Relaxed structures from a DFT study of these cases:
- dicarbonyl(cyclopentadienyl)(ethyl)ruthenium adsorbed on a full inhibitor layer of (dimethylamino)trimethylsilane (bound by SiMe3(NMe2) + H* → SiC3H9* + C2H7N; 0.7 per nm²) on methylated amorphous SiO2 (a model of SiOCH), with 2.8 Si-CH3 and 1.4 OH per nm²
- the reaction O-H* + RuCpEt(CO)2 → O-RuEt(CO)2* + CpH (RuCpEt(CO)2 = dicarbonyl(cyclopentadienyl)(ethyl)ruthenium) at a full inhibitor layer of (dimethylamino)trimethylsilane (bound by SiMe3(NMe2) + H* → SiC3H9* + C2H7N; 0.7 per nm²) on methylated amorphous SiO2 (a model of SiOCH), with 2.8 Si-CH3 and 1.4 OH per nm²
- the reaction RuCpEt(CO)2 → Ru(C5H5)Et(CO)* + CO (RuCpEt(CO)2 = dicarbonyl(cyclopentadienyl)(ethyl)ruthenium) at a full inhibitor layer of (dimethylamino)trimethylsilane (bound by SiMe3(NMe2) + H* → SiC3H9* + C2H7N; 0.7 per nm²) on methylated amorphous SiO2 (a model of SiOCH), with 2.8 Si-CH3 and 1.4 OH per nm²
- the reaction O-H* + RuCpEt(CO)2 → O-Ru(C5H5)(CO)2* + C2H6 (RuCpEt(CO)2 = dicarbonyl(cyclopentadienyl)(ethyl)ruthenium) at a full inhibitor layer of (dimethylamino)trimethylsilane (bound by SiMe3(NMe2) + H* → SiC3H9* + C2H7N; 0.7 per nm²) on methylated amorphous SiO2 (a model of SiOCH), with 2.8 Si-CH3 and 1.4 OH per nm²
- the reaction O-[C3H9Si]* + RuCpEt(CO)2 → O-Ru(C5H5)(CO)2* + [C3H9Si]Et (RuCpEt(CO)2 = dicarbonyl(cyclopentadienyl)(ethyl)ruthenium) at a full inhibitor layer of (dimethylamino)trimethylsilane (bound by SiMe3(NMe2) + H* → SiC3H9* + C2H7N; 0.7 per nm²) on methylated amorphous SiO2 (a model of SiOCH), with 2.8 Si-CH3 and 1.4 OH per nm²

They can include metastable forms and reference structures, such as a clean host or a free molecule. Learned potentials proposed many of the starting structures, and made any amorphous part.

A slab (C16H38O58RuSi30), relaxed in r2SCAN+rVV10 with the first 34 atoms held:
143
Lattice="12.0481 0 0 -0.1842 12.0409 0 0 0 27.5" pbc="T T F"
H 6.495 8.504 6
H 1.397 2.37 6.221
H 5.891 4.253 6.189
H 11.44 11.547 6.235
O 0.269 11.591 6.618
O 0.771 2.226 6.933
O 8.161 3.645 7.092
H 10.633 4.226 7.212
Si 6.606 3.958 7.436
Si 6.571 8.685 7.449
Si 0.771 0.764 7.654
O 7.192 10.182 7.743
H 2.94 4.14 7.884
Si 9.444 3.98 8.027
O 5.941 2.668 8.148
O 7.549 7.546 8.092
O 5.076 8.57 8.086
O 2.237 0.405 8.21
O 6.488 5.182 8.481
O 9.145 0.083 8.704
O 11.695 0.874 8.784
O 9.067 5.368 8.81
O 3.884 10.753 8.875
O 9.703 2.679 8.951
Si 7.654 6.183 8.968
Si 7.948 10.878 9
Si 3.326 0.06 9.347
Si 10.2 1.178 9.301
Si 4.285 9.267 9.312
O 8.806 9.659 9.647
O 2.968 8.441 9.835
O 6.863 11.426 10.101
O 5.329 9.28 10.562
O 2.308 11.819 10.685
Si 3.034 4.284 9.323
O 3.056 5.881 9.449
O 4.472 1.159 9.662
Si 5.369 2.507 9.658
O 4.395 3.738 9.997
O 1.826 3.552 10.121
O 7.327 6.357 10.553
Si 2.868 7.013 10.551
O 6.563 2.619 10.75
O 10.366 1.103 10.904
O 1.402 6.757 11.205
Si 9.166 9.474 11.216
O 11.769 3.275 11.545
Si 1.337 3.283 11.643
O 4.124 7.042 11.587
O 9.008 7.937 11.612
O 10.634 10.009 11.566
O 9.071 3.202 11.72
Si 7.089 11.51 11.723
Si 10.472 2.384 11.9
Si 7.637 2.459 11.946
Si 4.996 8.387 11.925
O 7.976 0.881 12.022
Si 7.709 7.031 11.973
Si 1.963 0.254 12.122
O 8.119 10.335 12.102
O 1.958 1.888 12.224
O 0.271 11.804 12.34
O 6.434 7.926 12.492
O 1.792 4.551 12.582
Si 1.194 6.073 12.659
O 5.866 11.4 12.789
O 4.076 9.239 12.947
Si 11.373 10.618 12.862
O 8.134 6.087 13.21
O 2.65 11.509 13.23
O 11.739 5.984 13.264
O 10.706 1.894 13.416
O 7.117 2.871 13.416
O 0.167 9.371 13.472
O 1.915 7.163 13.64
H 10.132 8.305 13.86
O 10.36 11.322 13.936
H 8.545 9.038 13.957
Si 3.324 10.237 13.981
Si 1.095 8.383 14.372
Si 10.235 0.793 14.499
C 9.234 8.381 14.47
Si 5.834 11.482 14.453
Si 8.593 6.661 14.703
O 8.668 1.064 14.782
Si 7.343 2.036 14.81
O 6.098 0.992 14.926
Si 11.531 6.06 14.906
O 2.262 9.388 14.895
O 4.405 10.898 14.961
H 8.093 10.67 15.138
H 1.951 0.563 15.21
O 9.959 5.859 15.21
H 6.861 9.391 15.167
C 7.053 10.449 15.347
O 0.084 7.561 15.368
H 9.516 8.859 15.408
H 0.064 3.757 15.467
H 1.495 4.8 15.574
O 7.401 6.453 15.731
C 0.424 4.741 15.779
O 11.031 1.024 15.872
H 6.703 4.031 16.025
C 1.821 0.949 16.222
H 1.959 2.032 16.178
C 7.412 3.221 16.2
H 11.618 10.218 16.207
H 8.403 3.68 16.258
H 6.854 10.646 16.404
H 2.631 0.532 16.826
Si 0.156 0.515 16.917
H 0.285 4.826 16.86
H 10.151 7.573 17.117
O 4.685 8.543 17.086
H 7.189 2.74 17.153
C 11.817 10.716 17.159
C 5.648 7.954 17.271
H 8.572 0.127 17.571
H 0.661 10.258 17.592
Ru 7.206 7.021 17.706
H 8.628 9.683 17.729
H 10.975 10.502 17.822
H 6.123 0.59 17.918
C 9.441 7.618 17.929
C 6.167 5.541 18.141
C 8.627 8.732 18.238
H 11.97 2.499 18.369
C 11.92 1.418 18.522
H 6.292 11.022 18.522
C 8.182 0.337 18.57
O 5.532 4.684 18.565
C 6.691 0.042 18.672
H 8.391 1.39 18.773
H 9.613 5.587 18.833
C 9.145 6.558 18.821
H 10.942 1.18 18.945
H 0.634 1.151 19.259
H 8.575 11.789 19.288
C 7.799 8.365 19.352
H 6.297 0.319 19.652
C 8.122 7.026 19.712
H 7.086 9.003 19.851
H 7.688 6.469 20.528

A slab (C14H32O58RuSi30), relaxed in r2SCAN+rVV10 with the first 34 atoms held:
135
Lattice="12.0481 0 0 -0.1842 12.0409 0 0 0 27.5" pbc="T T F"
H 6.495 8.504 6
H 1.397 2.37 6.221
H 5.891 4.253 6.189
H 11.44 11.547 6.235
O 0.269 11.591 6.618
O 0.771 2.226 6.933
O 8.161 3.645 7.092
H 10.633 4.226 7.212
Si 6.606 3.958 7.436
Si 6.571 8.685 7.449
Si 0.771 0.764 7.654
O 7.192 10.182 7.743
H 2.94 4.14 7.884
Si 9.444 3.98 8.027
O 5.941 2.668 8.148
O 7.549 7.546 8.092
O 5.076 8.57 8.086
O 2.237 0.405 8.21
O 6.488 5.182 8.481
O 9.145 0.083 8.704
O 11.695 0.874 8.784
O 9.067 5.368 8.81
O 3.884 10.753 8.875
O 9.703 2.679 8.951
Si 7.654 6.183 8.968
Si 7.948 10.878 9
Si 3.326 0.06 9.347
Si 10.2 1.178 9.301
Si 4.285 9.267 9.312
O 8.806 9.659 9.647
O 2.968 8.441 9.835
O 6.863 11.426 10.101
O 5.329 9.28 10.562
O 2.308 11.819 10.685
Si 3.032 4.285 9.322
O 3.055 5.882 9.447
O 4.472 1.16 9.662
Si 5.367 2.509 9.658
O 4.392 3.739 9.996
O 1.823 3.554 10.12
O 7.329 6.364 10.552
Si 2.869 7.013 10.551
O 6.561 2.629 10.748
O 10.363 1.101 10.904
O 1.403 6.757 11.205
Si 9.175 9.475 11.214
O 11.767 3.273 11.543
Si 1.335 3.284 11.642
O 4.126 7.041 11.586
O 9.011 7.94 11.62
O 10.647 10.006 11.553
O 9.071 3.203 11.717
Si 7.094 11.507 11.725
Si 10.471 2.383 11.898
Si 7.634 2.467 11.945
Si 4.995 8.388 11.925
O 7.961 0.887 12.022
Si 7.709 7.036 11.973
Si 1.965 0.256 12.123
O 8.138 10.345 12.1
O 1.959 1.889 12.222
O 0.275 11.804 12.343
O 6.434 7.932 12.493
O 1.789 4.551 12.582
Si 1.192 6.073 12.658
O 5.886 11.37 12.805
O 4.068 9.238 12.942
Si 11.374 10.616 12.855
O 8.129 6.087 13.207
O 2.655 11.515 13.232
O 11.735 5.985 13.259
O 10.705 1.892 13.414
O 7.12 2.887 13.415
O 0.159 9.366 13.47
O 1.913 7.162 13.641
H 10.089 8.335 13.894
O 10.353 11.317 13.922
H 8.489 9.044 13.996
Si 3.322 10.237 13.979
Si 1.09 8.382 14.371
Si 10.227 0.786 14.489
C 9.186 8.386 14.5
Si 5.837 11.481 14.466
Si 8.573 6.652 14.706
O 8.659 1.058 14.763
Si 7.339 2.036 14.801
O 6.084 1.002 14.901
Si 11.522 6.061 14.901
O 2.256 9.391 14.89
O 4.408 10.888 14.962
H 1.959 0.56 15.246
O 9.951 5.865 15.204
H 8.089 10.703 15.231
H 6.859 9.428 15.307
O 0.078 7.56 15.366
H 9.459 8.849 15.448
C 7.045 10.494 15.432
H 0.037 3.754 15.463
H 1.478 4.781 15.569
O 7.383 6.407 15.729
C 0.407 4.735 15.774
O 11.019 1.009 15.865
H 6.667 3.97 16.093
H 1.92 2.043 16.194
C 7.422 3.193 16.212
H 8.391 3.699 16.231
H 11.624 10.206 16.184
C 1.803 0.957 16.251
H 6.827 10.751 16.474
Si 0.134 0.499 16.919
H 2.61 0.565 16.876
H 0.269 4.822 16.855
O 4.652 8.519 17.072
C 11.819 10.695 17.141
H 7.271 2.678 17.162
H 10.115 7.5 17.155
C 5.61 7.919 17.255
H 0.673 10.246 17.564
Ru 7.155 6.973 17.701
H 8.605 9.62 17.757
H 10.984 10.458 17.805
C 9.396 7.548 17.959
C 6.087 5.507 18.111
C 8.588 8.668 18.263
H 11.919 2.466 18.39
C 11.853 1.384 18.526
O 5.429 4.66 18.521
C 9.074 6.485 18.839
H 10.855 1.152 18.906
H 9.53 5.507 18.85
H 0.531 1.099 19.292
C 7.737 8.301 19.36
C 8.041 6.957 19.717
H 7.019 8.941 19.851
H 7.587 6.4 20.521

A slab (C7H28O56Si30), relaxed in r2SCAN+rVV10 with the first 34 atoms held:
121
Lattice="12.0481 0 0 -0.1842 12.0409 0 0 0 27.5" pbc="T T F"
H 6.495 8.504 6
H 1.397 2.37 6.221
H 5.891 4.253 6.189
H 11.44 11.547 6.235
O 0.269 11.591 6.618
O 0.771 2.226 6.933
O 8.161 3.645 7.092
H 10.633 4.226 7.212
Si 6.606 3.958 7.436
Si 6.571 8.685 7.449
Si 0.771 0.764 7.654
O 7.192 10.182 7.743
H 2.94 4.14 7.884
Si 9.444 3.98 8.027
O 5.941 2.668 8.148
O 7.549 7.546 8.092
O 5.076 8.57 8.086
O 2.237 0.405 8.21
O 6.488 5.182 8.481
O 9.145 0.083 8.704
O 11.695 0.874 8.784
O 9.067 5.368 8.81
O 3.884 10.753 8.875
O 9.703 2.679 8.951
Si 7.654 6.183 8.968
Si 7.948 10.878 9
Si 3.326 0.06 9.347
Si 10.2 1.178 9.301
Si 4.285 9.267 9.312
O 8.806 9.659 9.647
O 2.968 8.441 9.835
O 6.863 11.426 10.101
O 5.329 9.28 10.562
O 2.308 11.819 10.685
Si 3.017 4.298 9.33
O 3.013 5.893 9.468
O 4.473 1.164 9.662
Si 5.367 2.514 9.67
O 4.386 3.746 9.99
O 1.805 3.598 10.15
O 7.306 6.461 10.517
Si 2.848 7.024 10.58
O 6.534 2.622 10.813
O 10.326 1.089 10.903
Si 9.202 9.48 11.212
O 1.405 6.793 11.289
O 11.726 3.268 11.534
O 10.681 10.026 11.476
O 4.132 7.033 11.584
Si 1.297 3.317 11.664
O 9.02 7.967 11.718
Si 7.094 11.467 11.715
Si 10.466 2.34 11.922
O 9.038 3.159 11.865
Si 4.968 8.401 11.918
Si 7.58 2.409 12.038
Si 7.675 7.091 11.952
Si 2.004 0.295 12.132
O 7.939 0.845 12.064
O 8.175 10.348 12.097
O 1.961 1.929 12.213
O 0.316 11.827 12.335
O 6.408 7.963 12.516
O 1.687 4.575 12.642
O 5.865 11.27 12.745
Si 1.158 6.121 12.752
Si 11.428 10.605 12.784
O 3.977 9.25 12.868
O 8.005 5.968 13.04
O 0.259 9.352 13.301
O 2.737 11.62 13.26
O 10.762 1.828 13.41
O 11.7 6.125 13.362
O 7.081 2.752 13.543
O 1.932 7.174 13.736
H 9.207 3.889 13.756
O 10.39 11.244 13.871
Si 3.355 10.283 13.955
Si 1.134 8.476 14.348
Si 5.966 11.244 14.41
Si 10.337 0.707 14.495
O 9.162 4.282 14.637
Si 8.503 5.779 14.581
H 7.093 9.117 14.635
O 8.791 1.011 14.85
H 8.279 10.406 14.774
O 6.239 0.721 14.941
Si 7.39 1.86 14.914
Si 11.306 6.474 14.943
O 2.262 9.502 14.878
O 4.529 10.716 14.95
O 9.717 6.809 14.965
C 7.267 10.114 15.042
H 6.226 5.498 15.434
O 0.07 7.845 15.393
C 7.103 6.072 15.733
H 6.835 7.131 15.708
O 11.267 0.885 15.781
H 11.429 4.155 15.753
H 0.878 5.052 16.076
C 11.836 5.116 16.065
H 7.188 10.058 16.13
C 7.243 2.774 16.498
H 6.355 3.406 16.514
H 10.877 9.947 16.646
H 8.117 3.38 16.717
H 1.595 11.375 16.659
H 7.355 5.819 16.763
H 11.508 5.316 17.088
H 1.906 1.017 17.177
Si 11.612 0.247 17.271
H 7.124 2.025 17.285
C 1.408 0.066 17.38
C 10.564 10.645 17.427
H 9.48 10.763 17.352
H 9.895 1.593 18.432
H 11.446 2.434 18.41
H 10.779 10.177 18.391
H 1.531 11.775 18.374
C 10.974 1.457 18.535
H 11.172 1.115 19.553

A slab (C7H28O56Si30), relaxed in r2SCAN+rVV10 with the first 34 atoms held:
121
Lattice="12.0481 0 0 -0.1842 12.0409 0 0 0 27.5" pbc="T T F"
H 6.495 8.504 6
H 1.397 2.37 6.221
H 5.891 4.253 6.189
H 11.44 11.547 6.235
O 0.269 11.591 6.618
O 0.771 2.226 6.933
O 8.161 3.645 7.092
H 10.633 4.226 7.212
Si 6.606 3.958 7.436
Si 6.571 8.685 7.449
Si 0.771 0.764 7.654
O 7.192 10.182 7.743
H 2.94 4.14 7.884
Si 9.444 3.98 8.027
O 5.941 2.668 8.148
O 7.549 7.546 8.092
O 5.076 8.57 8.086
O 2.237 0.405 8.21
O 6.488 5.182 8.481
O 9.145 0.083 8.704
O 11.695 0.874 8.784
O 9.067 5.368 8.81
O 3.884 10.753 8.875
O 9.703 2.679 8.951
Si 7.654 6.183 8.968
Si 7.948 10.878 9
Si 3.326 0.06 9.347
Si 10.2 1.178 9.301
Si 4.285 9.267 9.312
O 8.806 9.659 9.647
O 2.968 8.441 9.835
O 6.863 11.426 10.101
O 5.329 9.28 10.562
O 2.308 11.819 10.685
Si 3.017 4.298 9.33
O 3.012 5.893 9.468
O 4.472 1.164 9.661
Si 5.366 2.514 9.669
O 4.386 3.747 9.989
O 1.805 3.596 10.148
O 7.306 6.462 10.517
Si 2.848 7.024 10.58
O 6.534 2.622 10.811
O 10.324 1.088 10.903
Si 9.203 9.481 11.213
O 1.404 6.792 11.286
O 11.726 3.266 11.531
O 10.679 10.03 11.485
O 4.133 7.032 11.583
Si 1.297 3.316 11.663
O 9.02 7.967 11.718
Si 7.093 11.467 11.715
Si 10.464 2.341 11.919
O 9.036 3.161 11.859
Si 4.969 8.401 11.917
Si 7.579 2.412 12.036
Si 7.675 7.091 11.952
Si 2.004 0.294 12.133
O 7.936 0.846 12.067
O 8.174 10.349 12.096
O 1.963 1.928 12.212
O 0.314 11.831 12.337
O 6.409 7.963 12.517
O 1.686 4.575 12.64
Si 1.155 6.122 12.75
O 5.863 11.267 12.743
Si 11.426 10.612 12.793
O 3.978 9.249 12.868
O 8.006 5.965 13.037
O 0.256 9.36 13.31
O 2.736 11.616 13.261
O 10.754 1.834 13.409
O 11.697 6.121 13.358
O 7.079 2.759 13.539
O 1.927 7.175 13.735
H 9.212 3.884 13.758
O 10.389 11.255 13.88
Si 3.355 10.28 13.956
Si 1.131 8.477 14.352
Si 5.965 11.247 14.408
Si 10.331 0.719 14.5
O 9.161 4.278 14.638
Si 8.5 5.775 14.579
H 7.076 9.118 14.704
H 8.279 10.399 14.728
O 6.231 0.727 14.929
O 8.784 1.024 14.858
Si 7.38 1.868 14.912
Si 11.304 6.469 14.939
O 2.265 9.497 14.88
O 4.531 10.715 14.949
O 9.714 6.804 14.963
C 7.276 10.133 15.05
H 6.227 5.475 15.433
O 0.068 7.837 15.391
C 7.097 6.064 15.727
H 6.815 7.118 15.69
O 11.264 0.908 15.781
H 11.424 4.149 15.755
H 0.876 5.045 16.07
C 11.833 5.112 16.062
H 7.238 10.137 16.142
C 7.203 2.781 16.494
H 6.274 3.352 16.517
H 8.038 3.443 16.704
H 7.349 5.825 16.76
H 0.801 10.59 16.836
H 11.16 10.085 16.896
H 11.51 5.319 17.085
Si 11.568 0.471 17.347
H 1.774 1.475 17.327
H 7.143 2.029 17.284
C -0.143 10.729 17.37
H 9.192 0.106 17.935
C 0.88 1.588 17.946
H 0.573 2.635 17.9
C 10.003 0.726 18.326
H 9.678 1.768 18.278
H 0.002 10.369 18.391
H 1.158 1.362 18.978
H 10.143 0.467 19.378

A slab (C16H38O58RuSi30), relaxed in r2SCAN+rVV10 with the first 34 atoms held:
143
Lattice="12.0481 0 0 -0.1842 12.0409 0 0 0 27.5" pbc="T T F"
H 6.495 8.504 6
H 1.397 2.37 6.221
H 5.891 4.253 6.189
H 11.44 11.547 6.235
O 0.269 11.591 6.618
O 0.771 2.226 6.933
O 8.161 3.645 7.092
H 10.633 4.226 7.212
Si 6.606 3.958 7.436
Si 6.571 8.685 7.449
Si 0.771 0.764 7.654
O 7.192 10.182 7.743
H 2.94 4.14 7.884
Si 9.444 3.98 8.027
O 5.941 2.668 8.148
O 7.549 7.546 8.092
O 5.076 8.57 8.086
O 2.237 0.405 8.21
O 6.488 5.182 8.481
O 9.145 0.083 8.704
O 11.695 0.874 8.784
O 9.067 5.368 8.81
O 3.884 10.753 8.875
O 9.703 2.679 8.951
Si 7.654 6.183 8.968
Si 7.948 10.878 9
Si 3.326 0.06 9.347
Si 10.2 1.178 9.301
Si 4.285 9.267 9.312
O 8.806 9.659 9.647
O 2.968 8.441 9.835
O 6.863 11.426 10.101
O 5.329 9.28 10.562
O 2.308 11.819 10.685
Si 3.022 4.301 9.329
O 3.034 5.896 9.465
O 4.474 1.161 9.662
Si 5.367 2.511 9.666
O 4.386 3.742 9.992
O 1.805 3.607 10.147
O 7.319 6.463 10.516
Si 2.853 7.022 10.578
O 6.544 2.618 10.794
O 10.333 1.09 10.904
Si 9.202 9.496 11.216
O 1.408 6.776 11.275
O 11.736 3.263 11.538
O 10.661 10.088 11.493
O 4.134 7.039 11.589
Si 1.307 3.319 11.664
O 9.043 7.977 11.713
Si 7.082 11.47 11.717
Si 10.471 2.342 11.922
O 9.041 3.158 11.853
Si 7.707 7.086 11.948
Si 4.991 8.392 11.919
Si 7.583 2.412 12.022
Si 2.025 0.298 12.138
O 7.937 0.844 12.065
O 8.147 10.337 12.098
O 1.981 1.932 12.205
O 0.347 11.825 12.392
O 6.431 7.947 12.509
O 1.704 4.573 12.644
Si 1.164 6.118 12.748
Si 11.409 10.632 12.819
O 5.85 11.287 12.755
O 4.041 9.251 12.901
O 8.058 5.955 13.018
O 2.81 11.634 13.235
O 0.188 9.341 13.325
O 10.749 1.849 13.419
O 11.712 6.105 13.365
O 7.054 2.769 13.511
O 1.928 7.195 13.713
H 9.251 3.872 13.751
Si 3.367 10.286 13.947
O 10.374 11.291 13.899
Si 1.11 8.477 14.342
Si 5.979 11.261 14.416
Si 10.312 0.753 14.525
H 7.122 9.146 14.498
O 9.167 4.253 14.635
Si 8.523 5.757 14.571
H 8.292 10.434 14.747
O 2.242 9.523 14.817
O 6.221 0.74 14.931
O 8.757 1.065 14.866
Si 7.351 1.909 14.899
Si 11.329 6.446 14.954
O 9.739 6.774 14.976
C 7.284 10.106 14.991
O 4.529 10.722 14.998
C 2.799 2.017 15.333
H 6.21 5.551 15.353
O 0.088 7.817 15.404
O 3.661 2.726 15.493
H 6.875 7.155 15.623
H 11.51 4.112 15.718
C 7.102 6.089 15.675
O 11.214 0.946 15.826
H 4.82 8.345 15.791
H 0.921 5.057 16.093
C 11.876 5.081 16.059
H 7.201 9.951 16.067
C 7.117 2.887 16.433
H 6.217 3.498 16.352
H 7.964 3.524 16.663
H 7.301 5.85 16.719
H 2.756 7.43 16.87
C 4.727 8.354 16.886
H 4.083 6.28 17.047
H 11.524 5.248 17.079
H 11.079 10.189 17.084
H 7.154 0.03 17.312
H 6.965 2.203 17.267
C 3.739 7.286 17.323
H 5.717 8.107 17.284
H 9.439 10.805 17.344
H 1.672 0.433 17.43
Ru 4.385 10.386 17.383
Si 11.243 0.607 17.452
C 2.604 10.042 17.478
O 1.486 9.817 17.704
C 10.482 10.892 17.666
C 0.925 0.942 18.04
H 4.881 1.315 18.026
H 1.127 2.016 18.005
C 6.223 11.703 18
H 9.031 1.558 18.067
H 10.279 2.807 18.057
C 10.071 1.767 18.321
C 5.193 0.335 18.35
H 3.595 7.295 18.406
H 7.089 9.746 18.579
C 6.29 10.467 18.661
H 10.532 10.578 18.712
H 1.051 0.61 19.074
C 4.303 11.505 19.223
H 10.169 1.672 19.405
C 5.074 10.295 19.401
H 3.351 11.711 19.687
H 4.84 9.481 20.069

A slab (C15H38O57RuSi30), relaxed in r2SCAN+rVV10 with the first 34 atoms held:
141
Lattice="12.0481 0 0 -0.1842 12.0409 0 0 0 27.5" pbc="T T F"
H 6.495 8.504 6
H 1.397 2.37 6.221
H 5.891 4.253 6.189
H 11.44 11.547 6.235
O 0.269 11.591 6.618
O 0.771 2.226 6.933
O 8.161 3.645 7.092
H 10.633 4.226 7.212
Si 6.606 3.958 7.436
Si 6.571 8.685 7.449
Si 0.771 0.764 7.654
O 7.192 10.182 7.743
H 2.94 4.14 7.884
Si 9.444 3.98 8.027
O 5.941 2.668 8.148
O 7.549 7.546 8.092
O 5.076 8.57 8.086
O 2.237 0.405 8.21
O 6.488 5.182 8.481
O 9.145 0.083 8.704
O 11.695 0.874 8.784
O 9.067 5.368 8.81
O 3.884 10.753 8.875
O 9.703 2.679 8.951
Si 7.654 6.183 8.968
Si 7.948 10.878 9
Si 3.326 0.06 9.347
Si 10.2 1.178 9.301
Si 4.285 9.267 9.312
O 8.806 9.659 9.647
O 2.968 8.441 9.835
O 6.863 11.426 10.101
O 5.329 9.28 10.562
O 2.308 11.819 10.685
Si 3.021 4.3 9.33
O 3.028 5.895 9.469
O 4.473 1.162 9.661
Si 5.366 2.512 9.667
O 4.387 3.744 9.991
O 1.806 3.602 10.146
O 7.317 6.463 10.516
Si 2.85 7.024 10.58
O 6.54 2.616 10.799
O 10.332 1.089 10.903
Si 9.201 9.493 11.215
O 1.404 6.784 11.279
O 11.733 3.267 11.532
O 10.662 10.082 11.488
O 4.131 7.04 11.591
Si 1.305 3.32 11.663
O 9.039 7.975 11.714
Si 7.083 11.468 11.717
O 9.038 3.159 11.849
Si 10.468 2.345 11.916
Si 7.703 7.085 11.948
Si 4.988 8.393 11.919
Si 7.582 2.41 12.025
Si 2.025 0.3 12.139
O 7.937 0.842 12.067
O 8.15 10.337 12.097
O 1.974 1.933 12.208
O 0.347 11.823 12.385
O 6.427 7.946 12.51
O 1.699 4.577 12.638
Si 1.162 6.122 12.749
Si 11.411 10.629 12.812
O 5.852 11.282 12.756
O 4.033 9.257 12.894
O 8.054 5.954 13.018
O 2.803 11.642 13.247
O 0.197 9.342 13.315
O 10.747 1.85 13.412
O 11.71 6.109 13.369
O 7.061 2.762 13.519
O 1.928 7.194 13.717
H 9.258 3.871 13.753
Si 3.367 10.289 13.948
O 10.376 11.287 13.891
Si 1.112 8.481 14.341
Si 5.985 11.25 14.416
Si 10.322 0.75 14.518
H 7.131 9.136 14.486
O 9.173 4.254 14.635
Si 8.524 5.756 14.569
H 8.299 10.425 14.739
O 2.242 9.527 14.821
O 6.237 0.727 14.936
O 8.772 1.062 14.877
Si 7.362 1.899 14.904
Si 11.325 6.456 14.955
O 9.735 6.78 14.974
C 7.292 10.094 14.984
O 4.535 10.711 14.998
H 6.221 5.516 15.367
O 0.082 7.829 15.401
H 6.852 7.137 15.605
C 7.103 6.078 15.675
O 11.247 0.945 15.8
H 11.484 4.133 15.756
H 4.796 8.313 15.766
H 0.916 5.059 16.087
C 11.872 5.101 16.072
H 7.213 9.933 16.059
C 7.123 2.869 16.442
H 6.209 3.462 16.374
H 7.957 3.526 16.665
H 7.311 5.861 16.723
H 2.716 7.429 16.853
C 4.707 8.313 16.862
H 4.021 6.25 16.995
H 11.541 5.296 17.095
H 11.104 10.241 17.149
H 1.753 0.462 17.287
H 6.996 2.177 17.275
C 3.702 7.258 17.291
H 5.693 8.045 17.253
H 7.005 12.024 17.33
Si 11.333 0.668 17.435
Ru 4.41 10.343 17.388
C 2.623 10.036 17.492
H 9.491 10.9 17.472
O 1.502 9.834 17.724
C 10.551 10.974 17.738
H 1.258 2.07 17.831
C 1.046 1.001 17.919
H 10.42 2.904 17.986
C 6.264 11.64 18.015
H 4.932 1.255 18.106
H 9.158 1.672 18.091
C 10.209 1.879 18.299
C 5.243 0.266 18.4
H 3.569 7.251 18.376
H 7.13 9.664 18.532
C 6.333 10.383 18.641
H 10.648 10.69 18.789
H 1.233 0.705 18.954
C 4.358 11.414 19.253
H 10.345 1.826 19.383
C 5.125 10.197 19.391
H 3.413 11.611 19.736
H 4.895 9.367 20.04

A slab (C7H28O56Si30), relaxed in r2SCAN+rVV10 with the first 34 atoms held:
121
Lattice="12.0481 0 0 -0.1842 12.0409 0 0 0 27.5" pbc="T T F"
H 6.495 8.504 6
H 1.397 2.37 6.221
H 5.891 4.253 6.189
H 11.44 11.547 6.235
O 0.269 11.591 6.618
O 0.771 2.226 6.933
O 8.161 3.645 7.092
H 10.633 4.226 7.212
Si 6.606 3.958 7.436
Si 6.571 8.685 7.449
Si 0.771 0.764 7.654
O 7.192 10.182 7.743
H 2.94 4.14 7.884
Si 9.444 3.98 8.027
O 5.941 2.668 8.148
O 7.549 7.546 8.092
O 5.076 8.57 8.086
O 2.237 0.405 8.21
O 6.488 5.182 8.481
O 9.145 0.083 8.704
O 11.695 0.874 8.784
O 9.067 5.368 8.81
O 3.884 10.753 8.875
O 9.703 2.679 8.951
Si 7.654 6.183 8.968
Si 7.948 10.878 9
Si 3.326 0.06 9.347
Si 10.2 1.178 9.301
Si 4.285 9.267 9.312
O 8.806 9.659 9.647
O 2.968 8.441 9.835
O 6.863 11.426 10.101
O 5.329 9.28 10.562
O 2.308 11.819 10.685
Si 3.015 4.299 9.331
O 3.014 5.894 9.466
O 4.473 1.164 9.663
Si 5.368 2.515 9.67
O 4.383 3.745 9.99
O 1.802 3.604 10.155
O 7.305 6.466 10.515
Si 2.85 7.023 10.58
O 6.539 2.632 10.808
O 10.325 1.086 10.904
Si 9.202 9.484 11.213
O 1.409 6.788 11.29
O 11.729 3.254 11.547
O 10.679 10.033 11.479
O 4.136 7.032 11.582
Si 1.3 3.315 11.67
O 9.02 7.969 11.719
Si 7.091 11.468 11.715
Si 10.47 2.325 11.936
O 9.046 3.152 11.878
Si 7.675 7.093 11.95
Si 4.971 8.4 11.917
Si 7.58 2.414 12.036
Si 2.006 0.296 12.13
O 7.932 0.849 12.056
O 8.174 10.352 12.097
O 1.974 1.93 12.215
O 0.314 11.84 12.334
O 6.41 7.966 12.517
O 1.682 4.573 12.652
O 5.862 11.271 12.745
Si 1.156 6.121 12.754
Si 11.434 10.61 12.784
O 3.979 9.247 12.868
O 7.999 5.961 13.029
O 0.284 9.36 13.274
O 2.736 11.613 13.257
O 10.77 1.81 13.425
O 11.694 6.132 13.355
O 7.07 2.76 13.538
H 9.217 3.891 13.74
O 1.929 7.169 13.743
O 10.41 11.237 13.889
Si 3.357 10.278 13.954
Si 1.134 8.481 14.339
Si 5.96 11.254 14.412
Si 10.319 0.694 14.512
O 9.176 4.285 14.621
Si 8.498 5.773 14.57
H 7.052 9.121 14.706
H 8.271 10.387 14.729
O 8.762 0.993 14.807
O 6.212 0.736 14.933
Si 7.378 1.861 14.904
Si 11.29 6.498 14.929
O 9.699 6.82 14.947
O 2.266 9.498 14.877
O 4.526 10.719 14.95
C 7.265 10.133 15.052
H 2.247 1.034 15.267
H 6.229 5.452 15.428
O 0.052 7.87 15.373
H 1.517 2.628 15.459
C 7.095 6.046 15.723
H 6.805 7.098 15.692
H 11.396 4.196 15.777
O 11.148 0.862 15.858
C 1.817 1.724 15.995
H 0.858 5.082 16.087
C 11.816 5.157 16.072
H 7.232 10.136 16.144
C 7.263 2.764 16.496
H 6.354 3.362 16.554
H 2.615 1.997 16.69
H 8.123 3.398 16.687
H 0.85 10.628 16.666
H 7.352 5.803 16.754
Si 0.378 0.964 16.899
H 11.491 5.382 17.091
H 7.207 2.005 17.28
C 0.596 11.291 17.494
H 11.645 3.042 18.003
H 11.801 10.851 18.031
H 1.454 11.305 18.17
C 11.878 2.026 18.325
H 10.985 1.609 18.796
H 0.61 2.088 19.088
